Relaxed crystal structures

Ba3Pd4As4 (C2/m), relaxed in r2SCAN:
{"group": "C2/m", "cell": {"a": 25.527, "b": 4.464, "c": 4.641, "beta": 100.36}, "sites": [["Ba", "2a", 0, 0, 0], ["Ba", "4i", 0.3512, 0, 0.8532], ["Pd", "4i", 0.0998, 0, 0.5941], ["Pd", "4i", 0.2492, 0, 0.216], ["As", "4i", 0.2006, 0, 0.6831], ["As", "4i", 0.4486, 0, 0.4487]]}

Ba3Pd4As4 (Pmmm), relaxed in r2SCAN:
{"group": "Pmmm", "cell": {"a": 4.425, "b": 4.559, "c": 12.855}, "sites": [["Ba", "1a", 0, 0, 0], ["Ba", "2s", 0.5, 0, 0.2987], ["Pd", "1c", 0, 0, 0.5], ["Pd", "1h", 0.5, 0.5, 0.5], ["Pd", "2r", 0, 0.5, 0.1925], ["As", "2r", 0, 0.5, 0.3914], ["As", "2t", 0.5, 0.5, 0.101]]}

Sr3Ga4Ge4 (C2/m), relaxed in r2SCAN:
{"group": "C2/m", "cell": {"a": 25.325, "b": 4.258, "c": 4.888, "beta": 99.93}, "sites": [["Sr", "2a", 0, 0, 0], ["Sr", "4i", 0.3542, 0, 0.8739], ["Ga", "4i", 0.0954, 0, 0.5095], ["Ga", "4i", 0.2468, 0, 0.2558], ["Ge", "4i", 0.1952, 0, 0.6979], ["Ge", "4i", 0.4515, 0, 0.3859]]}

Sr3Cu4Sb4 (C2/m), relaxed in r2SCAN:
{"group": "C2/m", "cell": {"a": 26.674, "b": 4.486, "c": 4.59, "beta": 99.37}, "sites": [["Sr", "2a", 0, 0, 0], ["Sr", "4i", 0.3457, 0, 0.8582], ["Cu", "4i", 0.0993, 0, 0.5996], ["Cu", "4i", 0.2504, 0, 0.2032], ["Sb", "4i", 0.1965, 0, 0.6638], ["Sb", "4i", 0.444, 0, 0.4483]]}

Ba3Pd4Sb4 (C2/m), relaxed in r2SCAN:
{"group": "C2/m", "cell": {"a": 26.926, "b": 4.707, "c": 4.854, "beta": 99.74}, "sites": [["Ba", "2a", 0, 0, 0], ["Ba", "4i", 0.3488, 0, 0.858], ["Pd", "4i", 0.1013, 0, 0.59], ["Pd", "4i", 0.2489, 0, 0.2085], ["Sb", "4i", 0.2016, 0, 0.6745], ["Sb", "4i", 0.4449, 0, 0.4485]]}

Sr3Pd4As4 (Immm), relaxed in r2SCAN:
{"group": "Immm", "cell": {"a": 4.365, "b": 4.385, "c": 25.008}, "sites": [["Sr", "2a", 0, 0, 0], ["Sr", "4j", 0.5, 0, 0.1483], ["Pd", "4i", 0, 0, 0.2489], ["Pd", "4j", 0.5, 0, 0.4026], ["As", "4i", 0, 0, 0.4484], ["As", "4j", 0.5, 0, 0.3037]]}
